Relaxed crystal structures

K3Mo5O15 (P4/mbm), relaxed in r2SCAN+U:
{"group": "P4/mbm", "cell": {"a": 12.347, "c": 3.848}, "sites": [["K", "2a", 0, 0, 0], ["K", "4g", 0.1715, 0.6715, 0], ["Mo", "2c", 0, 0.5, 0.5], ["Mo", "8j", 0.0755, 0.21, 0.5], ["O", "2d", 0, 0.5, 0], ["O", "8i", 0.0757, 0.2081, 0], ["O", "4h", 0.289, 0.789, 0.5], ["O", "8j", 0.346, 0.0003, 0.5], ["O", "8j", 0.143, 0.0692, 0.5]]}

KMoO3 (Pm-3m), relaxed in r2SCANh:
{"group": "Pm-3m", "cell": {"a": 3.902}, "sites": [["K", "1a", 0, 0, 0], ["Mo", "1b", 0.5, 0.5, 0.5], ["O", "3c", 0, 0.5, 0.5]]}

KMo2O6 (P4/m), relaxed in r2SCAN+U:
{"group": "P4/m", "cell": {"a": 12.315, "c": 3.831}, "sites": [["K", "1a", 0, 0, 0], ["K", "4j", 0.1716, 0.6701, 0], ["Mo", "2f", 0, 0.5, 0.5], ["Mo", "4k", 0.0829, 0.212, 0.5], ["Mo", "4k", 0.4318, 0.7055, 0.5], ["O", "2e", 0, 0.5, 0], ["O", "4j", 0.0785, 0.21, 0], ["O", "4j", 0.4278, 0.7076, 0], ["O", "4k", 0.2883, 0.7881, 0.5], ["O", "4k", 0.344, 0.0012, 0.5], ["O", "4k", 0.1534, 0.4999, 0.5], ["O", "4k", 0.1415, 0.0719, 0.5], ["O", "4k", 0.3578, 0.5704, 0.5]]}

KMo2O6 (P4/mmm), relaxed in r2SCAN+U:
{"group": "P4/mmm", "cell": {"a": 3.853, "c": 7.738}, "sites": [["K", "1a", 0, 0, 0], ["Mo", "2h", 0.5, 0.5, 0.2578], ["O", "1c", 0.5, 0.5, 0], ["O", "1d", 0.5, 0.5, 0.5], ["O", "4i", 0, 0.5, 0.2516]]}

K5Mo11O31 (Pm), relaxed in r2SCAN+U:
{"group": "Pm", "cell": {"a": 12.475, "b": 3.837, "c": 12.502, "beta": 90.15}, "sites": [["K", "1a", 0, 0, 0], ["K", "1a", 0.1426, 0, 0.5016], ["K", "1a", 0.3228, 0, 0.8368], ["K", "1a", 0.655, 0, 0.6573], ["K", "1a", 0.8163, 0, 0.3296], ["Mo", "1b", 0.0325, 0.5, 0.2598], ["Mo", "1b", 0.1081, 0.5, 0.7463], ["Mo", "1b", 0.244, 0.5, 0.0475], ["Mo", "1b", 0.3169, 0.5, 0.3397], ["Mo", "1b", 0.3957, 0.5, 0.624], ["Mo", "1b", 0.5002, 0.5, 0.156], ["Mo", "1b", 0.5386, 0.5, 0.8978], ["Mo", "1b", 0.6074, 0.5, 0.4108], ["Mo", "1b", 0.7584, 0.5, 0.117], ["Mo", "1b", 0.8282, 0.5, 0.829], ["Mo", "1b", 0.8931, 0.5, 0.5385], ["O", "1a", 0.0288, 0, 0.2572], ["O", "1a", 0.1142, 0, 0.7511], ["O", "1a", 0.2502, 0, 0.0501], ["O", "1a", 0.3182, 0, 0.3383], ["O", "1a", 0.3987, 0, 0.6278], ["O", "1a", 0.5004, 0, 0.1565], ["O", "1a", 0.5361, 0, 0.9001], ["O", "1a", 0.6087, 0, 0.406], ["O", "1a", 0.7556, 0, 0.1196], ["O", "1a", 0.8302, 0, 0.828], ["O", "1a", 0.8934, 0, 0.536], ["O", "1b", 0.0344, 0.5, 0.6176], ["O", "1b", 0.1145, 0.5, 0.1185], ["O", "1b", 0.1708, 0.5, 0.3295], ["O", "1b", 0.2003, 0.5, 0.9104], ["O", "1b", 0.2485, 0.5, 0.6918], ["O", "1b", 0.3248, 0.5, 0.486], ["O", "1b", 0.3392, 0.5, 0.1804], ["O", "1b", 0.4191, 0.5, 0.0038], ["O", "1b", 0.4597, 0.5, 0.7725], ["O", "1b", 0.4756, 0.5, 0.3181], ["O", "1b", 0.5364, 0.5, 0.5396], ["O", "1b", 0.613, 0.5, 0.0435], ["O", "1b", 0.6527, 0.5, 0.2382], ["O", "1b", 0.6699, 0.5, 0.832], ["O", "1b", 0.7493, 0.5, 0.4599], ["O", "1b", 0.8238, 0.5, 0.6691], ["O", "1b", 0.8255, 0.5, 0.9874], ["O", "1b", 0.8829, 0.5, 0.1968], ["O", "1b", 0.9647, 0.5, 0.4056], ["O", "1b", 0.9923, 0.5, 0.838]]}

K5Mo11O31 (P1), relaxed in r2SCAN+U:
{"group": "P1", "cell": {"a": 12.469, "b": 3.86, "c": 12.483, "alpha": 89.94, "beta": 90.17, "gamma": 89.84}, "sites": [["K", "1a", 0, 0, 0], ["K", "1a", 0.1394, -0.0228, 0.5053], ["K", "1a", 0.3214, -0.011, 0.8381], ["K", "1a", 0.657, -0.0055, 0.6608], ["K", "1a", 0.8179, 0.001, 0.3339], ["Mo", "1a", 0.0305, 0.4965, 0.2611], ["Mo", "1a", 0.1078, 0.4855, 0.7501], ["Mo", "1a", 0.2422, 0.5082, 0.0493], ["Mo", "1a", 0.3156, 0.4291, 0.3416], ["Mo", "1a", 0.394, 0.4987, 0.6269], ["Mo", "1a", 0.4979, 0.4952, 0.1586], ["Mo", "1a", 0.5368, 0.4607, 0.9004], ["Mo", "1a", 0.6076, 0.4978, 0.4123], ["Mo", "1a", 0.756, 0.5378, 0.12], ["Mo", "1a", 0.8269, 0.497, 0.832], ["Mo", "1a", 0.8933, 0.4911, 0.542], ["O", "1a", 0.0284, -0.0038, 0.2593], ["O", "1a", 0.1144, -0.0081, 0.7547], ["O", "1a", 0.2485, -0.0079, 0.0517], ["O", "1a", 0.3176, -0.0242, 0.3384], ["O", "1a", 0.399, -0.0053, 0.6272], ["O", "1a", 0.4983, -0.006, 0.1588], ["O", "1a", 0.5344, -0.0088, 0.9035], ["O", "1a", 0.6114, -0.0043, 0.4031], ["O", "1a", 0.752, 0.0013, 0.1236], ["O", "1a", 0.8275, -0.0031, 0.8319], ["O", "1a", 0.8937, -0.005, 0.5395], ["O", "1a", 0.0323, 0.4895, 0.6201], ["O", "1a", 0.1123, 0.497, 0.1191], ["O", "1a", 0.1718, 0.4883, 0.3312], ["O", "1a", 0.1994, 0.4884, 0.9119], ["O", "1a", 0.2481, 0.495, 0.6921], ["O", "1a", 0.3233, 0.4849, 0.4851], ["O", "1a", 0.3359, 0.4868, 0.1828], ["O", "1a", 0.4176, 0.497, 0.0058], ["O", "1a", 0.4574, 0.49, 0.7759], ["O", "1a", 0.4717, 0.4917, 0.3203], ["O", "1a", 0.5372, 0.4958, 0.5376], ["O", "1a", 0.6124, 0.4946, 0.0463], ["O", "1a", 0.6509, 0.4969, 0.2425], ["O", "1a", 0.6667, 0.4946, 0.8342], ["O", "1a", 0.7504, 0.4958, 0.4634], ["O", "1a", 0.8215, 0.4976, 0.6711], ["O", "1a", 0.824, 0.4989, 0.9924], ["O", "1a", 0.8791, 0.4993, 0.2004], ["O", "1a", 0.9643, 0.4967, 0.4088], ["O", "1a", 0.9903, 0.4959, 0.8395]]}

K2Mo4O11 (Cc), relaxed in r2SCAN+U:
{"group": "Cc", "cell": {"a": 11.031, "b": 6.237, "c": 12.71, "beta": 106.65}, "sites": [["K", "4a", 0, 0.2459, 0], ["K", "4a", 0.1546, 0.2497, 0.4651], ["Mo", "4a", 0.063, 0.1312, 0.7338], ["Mo", "4a", 0.2481, 0.4276, 0.2321], ["Mo", "4a", 0.3254, 0.2457, 0.9821], ["Mo", "4a", 0.4026, 0.0897, 0.7324], ["O", "4a", 0.0735, 0.4739, 0.735], ["O", "4a", 0.155, 0.1433, 0.8813], ["O", "4a", 0.1747, 0.1667, 0.2338], ["O", "4a", 0.2263, 0.2399, 0.7073], ["O", "4a", 0.2403, 0.4094, 0.085], ["O", "4a", 0.3085, 0.4893, 0.3805], ["O", "4a", 0.3453, 0.0186, 0.5845], ["O", "4a", 0.4096, 0.2413, 0.2586], ["O", "4a", 0.4168, 0.0977, 0.8811], ["O", "4a", 0.4439, 0.3968, 0.7327], ["O", "4a", 0.4988, 0.3479, 0.0823]]}

K2CoMo3O11 (C2/c), relaxed in r2SCAN+U:
{"group": "C2/c", "cell": {"a": 11.245, "b": 6.137, "c": 12.55, "beta": 107.09}, "sites": [["K", "8f", 0.0761, 0.2486, 0.4819], ["Co", "4c", 0.25, 0.25, 0], ["Mo", "4e", 0, 0.8513, 0.25], ["Mo", "8f", 0.1718, 0.4035, 0.2493], ["O", "4e", 0, 0.5062, 0.25], ["O", "8f", 0.0767, 0.1541, 0.9], ["O", "8f", 0.107, 0.1338, 0.2457], ["O", "8f", 0.1549, 0.2573, 0.7244], ["O", "8f", 0.1751, 0.4158, 0.1065], ["O", "8f", 0.2377, 0.4775, 0.3935]]}

KMo2O5 (Cmmm), relaxed in r2SCAN+U:
{"group": "Cmmm", "cell": {"a": 12.684, "b": 4.077, "c": 3.833}, "sites": [["K", "2c", 0.5, 0, 0.5], ["Mo", "4g", 0.1558, 0, 0], ["O", "2a", 0, 0, 0], ["O", "4g", 0.3207, 0, 0], ["O", "4h", 0.1551, 0, 0.5]]}

K5Mo11O31 (P2), relaxed in r2SCAN+U:
{"group": "P2", "cell": {"a": 12.488, "b": 3.94, "c": 12.521, "beta": 90.12}, "sites": [["K", "1a", 0, 0, 0], ["K", "2e", 0.1674, 0.0126, 0.3221], ["K", "2e", 0.3203, 0.9659, 0.8349], ["Mo", "1b", 0, 0.561, 0.5], ["Mo", "1c", 0.5, 0.4065, 0], ["Mo", "1d", 0.5, 0.598, 0.5], ["Mo", "2e", 0.0742, 0.4754, 0.7861], ["Mo", "2e", 0.2077, 0.5343, 0.0719], ["Mo", "2e", 0.2777, 0.4115, 0.5791], ["Mo", "2e", 0.4231, 0.5494, 0.2768], ["O", "1b", 0, 0.003, 0.5], ["O", "1c", 0.5, 0.9636, 0], ["O", "1d", 0.5, 0.0296, 0.5], ["O", "2e", 0.002, 0.4964, 0.3511], ["O", "2e", 0.0733, 0.9843, 0.7909], ["O", "2e", 0.0778, 0.4827, 0.1396], ["O", "2e", 0.1494, 0.4885, 0.936], ["O", "2e", 0.1509, 0.4827, 0.4985], ["O", "2e", 0.2126, 0.9828, 0.0737], ["O", "2e", 0.2178, 0.4792, 0.7164], ["O", "2e", 0.286, 0.485, 0.207], ["O", "2e", 0.2861, 0.9708, 0.5757], ["O", "2e", 0.3505, 0.473, 0.0031], ["O", "2e", 0.3599, 0.4876, 0.4309], ["O", "2e", 0.4217, 0.9913, 0.2806], ["O", "2e", 0.4329, 0.4891, 0.6408], ["O", "2e", 0.4938, 0.475, 0.8495]]}

K5Mo11O31 (P1), relaxed in r2SCAN+U:
{"group": "P1", "cell": {"a": 12.501, "b": 3.863, "c": 14.026, "alpha": 90.06, "beta": 114.28, "gamma": 90.06}, "sites": [["K", "1a", 0.7392, 0, 0.2871], ["K", "1a", 0.245, 0.01, 0.0991], ["K", "1a", 0.4967, 0.0023, 0.0004], ["K", "1a", 0.0027, 0.0039, 0.8095], ["K", "1a", 0.5058, -0.0103, 0.5677], ["Mo", "1a", -0.0046, 0.5007, 0.0062], ["Mo", "1a", 0.2573, 0.5019, 0.9112], ["Mo", "1a", 0.4949, 0.5039, 0.8024], ["Mo", "1a", 0.7535, 0.5021, 0.7255], ["Mo", "1a", 0.0179, 0.5172, 0.6216], ["Mo", "1a", 0.2573, 0.4511, 0.5233], ["Mo", "1a", 0.7367, 0.5019, 0.0804], ["Mo", "1a", 0.4973, 0.5018, 0.2], ["Mo", "1a", 0.2403, 0.5428, 0.2884], ["Mo", "1a", 0.9786, 0.5028, 0.3719], ["Mo", "1a", 0.7356, 0.4858, 0.4851], ["O", "1a", -0.0007, 0.0017, 0.0059], ["O", "1a", 0.251, 0.0025, 0.9073], ["O", "1a", 0.4933, 0.0021, 0.7996], ["O", "1a", 0.7554, 0.001, 0.7189], ["O", "1a", 0.0134, 0.0006, 0.615], ["O", "1a", 0.2529, -0.0087, 0.5201], ["O", "1a", 0.7361, 0.0017, 0.0897], ["O", "1a", 0.496, 0.0025, 0.2021], ["O", "1a", 0.2394, 0.0042, 0.2956], ["O", "1a", 0.9828, 0.0004, 0.3795], ["O", "1a", 0.7405, -0.0003, 0.4873], ["O", "1a", 0.1279, 0.5026, 0.9513], ["O", "1a", 0.369, 0.5026, 0.8563], ["O", "1a", 0.6219, 0.5021, 0.7481], ["O", "1a", 0.8744, 0.5026, 0.6417], ["O", "1a", 0.1091, 0.5002, 0.5357], ["O", "1a", 0.3451, 0.4954, 0.4439], ["O", "1a", 0.8628, 0.5015, 0.049], ["O", "1a", 0.6232, 0.5022, 0.1467], ["O", "1a", 0.363, 0.5061, 0.2528], ["O", "1a", 0.1285, 0.4983, 0.3644], ["O", "1a", 0.8845, 0.4994, 0.4598], ["O", "1a", 0.6533, 0.4968, 0.5689], ["O", "1a", 0.6287, 0.5005, 0.3522], ["O", "1a", 0.866, 0.501, 0.2449], ["O", "1a", 0.1214, 0.5042, 0.1589], ["O", "1a", 0.3705, 0.5032, 0.0517], ["O", "1a", 0.6181, 0.5015, 0.948], ["O", "1a", 0.8775, 0.5018, 0.8522], ["O", "1a", 0.1247, 0.5008, 0.7519], ["O", "1a", 0.3707, 0.4969, 0.6509]]}
